Relaxed structures: I41/a SrWO4(101) on Pnma SrCaSn(101)

2 cells of SrWO4(101) on 1 of SrCaSn(101), with [010] along [010]; the film is strained by −1.9% and −4.9% in the plane and +4.0% along its normal. The learned potential PET-MAD placed the film on the substrate, for up to three pairs of terminations. DFT then relaxed up to 6 Å on each side of the interface, with the rest of the substrate held and the rest of the film rigid, and the same atoms of each slab alone.

The interface (16 Ca, 64 O, 16 Sn, 32 Sr and 16 W atoms), relaxed in r2SCAN+rVV10:
144
Lattice="5.1412 0 0 0 12.7726 0 0 0 57.6" pbc="T T F"
Sr 3.864 11.065 6.682
Sn 1.286 0.686 6.955
Sr 1.282 3.962 7.159
Ca 3.853 7.126 7.489
Sn 1.283 8.778 8.062
Ca 3.856 1.506 8.444
Ca 1.289 11.661 9.476
Sn 3.854 4.572 9.563
Ca 1.282 6.378 10.238
Sr 3.855 9.089 10.781
Sr 1.285 2.364 11.029
Sn 3.86 12.498 11.188
Sn 1.285 7.999 13.035
Sr 3.856 5.305 13.075
Sr 1.285 11.452 13.349
Ca 3.856 1.41 13.831
Sn 1.285 3.196 14.422
Ca 3.856 8.819 14.728
Ca 1.285 6.143 15.719
Sn 3.856 11.766 16.024
Ca 1.285 0.779 16.615
Sr 3.856 3.51 17.098
Sn 3.856 6.963 17.412
Sr 1.285 9.657 17.371
Sn 1.285 2.452 19.366
Sr 3.856 12.531 19.406
Sr 1.285 5.905 19.68
Ca 3.856 8.636 20.162
Sn 1.285 10.422 20.753
Ca 3.856 3.272 21.059
Ca 1.285 0.596 22.05
Sn 3.856 6.219 22.355
Ca 1.285 8.005 22.946
Sr 3.856 10.736 23.429
Sn 3.856 1.416 23.743
Sr 1.285 4.11 23.702
Sn 1.277 9.757 25.579
Sr 3.826 7.01 25.764
Sr 1.298 0.383 25.985
Ca 3.897 3.102 26.551
Sn 1.316 4.83 27.217
Ca 3.855 10.572 27.339
Ca 1.218 7.868 28.124
Sn 3.991 0.695 28.692
Ca 1.44 2.439 29.277
Sn 3.777 8.548 29.689
Sr 3.806 5.255 30.092
Sr 1.302 11.229 30.365
O 2.268 3.231 31.501
Sr 1.288 7.665 31.81
Sr 3.747 1.135 31.915
O 0.412 5.307 32.014
O 0.341 9.864 32.194
O 3.082 11.547 32.286
O 2.987 5.944 32.624
O 0.589 12.615 32.587
W 1.264 3.964 32.83
W 3.941 10.167 33.023
O 5.108 2.79 33.126
O 2.771 8.844 33.394
O 5.093 7.615 33.94
O 2.472 1.349 34.014
W 1.242 0.081 34.235
W 3.786 6.429 34.173
O 2.043 4.198 34.432
O 4.55 10.633 34.645
O 4.638 5.068 34.942
O 2.006 11.468 35.047
O 5.11 0.689 35.315
O 2.607 6.969 35.391
Sr 3.841 2.783 35.517
Sr 1.295 9.112 35.502
Sr 1.275 5.383 36.767
Sr 3.854 11.775 36.789
O 2.533 1.088 36.921
O 5.118 7.47 36.934
O 0.506 3.036 37.303
O 3.076 9.422 37.303
O 3.091 3.916 37.722
O 0.52 10.303 37.722
W 1.337 1.677 38.093
W 3.908 8.063 38.093
O 0.065 0.47 38.378
O 2.636 6.856 38.378
O 5.13 5.466 39.022
O 2.559 11.852 39.022
W 3.857 4.261 39.308
W 1.286 10.648 39.308
O 2.095 2.016 39.684
O 4.666 8.402 39.684
O 4.679 2.906 40.112
O 2.109 9.292 40.112
O 2.638 4.822 40.48
O 0.067 11.208 40.48
Sr 3.889 0.543 40.62
Sr 1.319 6.929 40.62
Sr 1.305 3.195 41.897
Sr 3.875 9.581 41.897
O 5.13 5.306 42.037
O 2.559 11.692 42.037
O 0.506 0.833 42.419
O 3.076 7.22 42.419
O 3.091 1.714 42.837
O 0.52 8.1 42.837
W 3.908 5.861 43.209
W 1.337 12.247 43.209
O 2.636 4.654 43.494
O 0.065 11.04 43.494
O 5.13 3.263 44.138
O 2.559 9.649 44.138
W 3.857 2.059 44.424
W 1.286 8.445 44.424
O 4.666 6.199 44.8
O 2.095 12.586 44.8
O 4.679 0.703 45.228
O 2.109 7.089 45.228
O 2.638 2.619 45.596
O 0.067 9.005 45.596
Sr 1.319 4.727 45.735
Sr 3.889 11.113 45.735
Sr 1.35 0.958 47.012
Sr 3.921 7.344 47.012
O 0.049 3.088 47.159
O 2.619 9.475 47.159
O 3.086 5.032 47.537
O 0.515 11.419 47.537
O 0.489 5.833 48.11
O 3.059 12.219 48.11
W 3.968 3.678 48.309
W 1.398 10.064 48.309
O 2.753 2.388 48.536
O 0.183 8.774 48.536
O 0.151 0.966 49.281
O 2.721 7.352 49.281
W 1.397 6.197 49.63
W 3.968 12.583 49.63
O 4.703 3.873 49.912
O 2.133 10.259 49.912
O 2.151 4.779 50.368
O 4.722 11.165 50.368
Sr 1.483 2.488 50.599
Sr 4.053 8.874 50.599
O 2.977 0.58 50.883
O 0.406 6.966 50.883

The strained slab of I41/a SrWO4(101) alone (64 O, 16 Sr and 16 W atoms), relaxed in r2SCAN+rVV10:
96
Lattice="5.1412 0 0 0 12.7726 0 0 0 33.6" pbc="T T F"
O 2.203 3.194 7.2
O 4.777 9.58 7.199
Sr 3.702 1.276 7.457
Sr 1.135 7.663 7.457
O 0.447 5.378 7.736
O 3.019 11.761 7.731
O 3.035 6.26 8.156
O 0.465 12.648 8.153
W 1.209 3.952 8.459
W 3.783 10.339 8.457
O 5.033 2.786 8.789
O 2.467 9.171 8.79
O 2.438 1.369 9.524
O 5.011 7.758 9.524
W 1.224 0.076 9.745
W 3.797 6.466 9.746
O 2.121 4.293 9.979
O 4.696 10.684 9.975
O 4.671 5.096 10.508
O 2.103 11.481 10.506
O 0.013 0.671 10.904
O 2.583 7.059 10.905
Sr 3.838 2.79 11.068
Sr 1.268 9.178 11.068
Sr 1.292 5.412 12.306
Sr 3.862 11.799 12.306
O 2.546 1.107 12.474
O 5.117 7.493 12.474
O 0.512 3.065 12.845
O 3.083 9.451 12.845
O 3.097 3.945 13.264
O 0.527 10.331 13.264
W 1.343 1.706 13.635
W 3.914 8.092 13.635
O 0.072 0.498 13.92
O 2.642 6.885 13.92
O 5.136 5.495 14.564
O 2.566 11.881 14.564
W 3.863 4.29 14.85
W 1.293 10.676 14.85
O 2.102 2.044 15.227
O 4.672 8.431 15.227
O 4.686 2.934 15.654
O 2.115 9.321 15.654
O 2.644 4.85 16.022
O 0.073 11.237 16.022
Sr 3.896 0.572 16.162
Sr 1.325 6.958 16.162
Sr 1.311 3.223 17.439
Sr 3.882 9.609 17.439
O 5.136 5.334 17.58
O 2.566 11.721 17.58
O 0.512 0.862 17.961
O 3.083 7.248 17.961
O 3.097 1.742 18.38
O 0.527 8.129 18.38
W 3.914 5.889 18.751
W 1.343 12.275 18.751
O 2.642 4.682 19.036
O 0.072 11.068 19.036
O 5.136 3.292 19.68
O 2.566 9.678 19.68
W 3.863 2.087 19.966
W 1.293 8.474 19.966
O 4.672 6.228 20.342
O 2.102 12.614 20.342
O 4.686 0.732 20.77
O 2.115 7.118 20.77
O 2.644 2.648 21.138
O 0.073 9.034 21.138
Sr 1.325 4.755 21.277
Sr 3.896 11.142 21.277
Sr 1.357 0.986 22.555
Sr 3.927 7.373 22.555
O 0.055 3.117 22.701
O 2.626 9.503 22.701
O 3.092 5.061 23.079
O 0.522 11.447 23.079
O 0.495 5.861 23.652
O 3.066 12.248 23.652
W 3.975 3.706 23.851
W 1.404 10.092 23.851
O 2.76 2.416 24.079
O 0.189 8.803 24.079
O 0.157 0.995 24.823
O 2.728 7.381 24.823
W 1.404 6.225 25.172
W 3.974 12.612 25.172
O 4.71 3.902 25.454
O 2.139 10.288 25.454
O 2.158 4.808 25.91
O 4.728 11.194 25.91
Sr 1.489 2.516 26.141
Sr 4.06 8.902 26.141
O 2.983 0.608 26.425
O 0.413 6.994 26.425
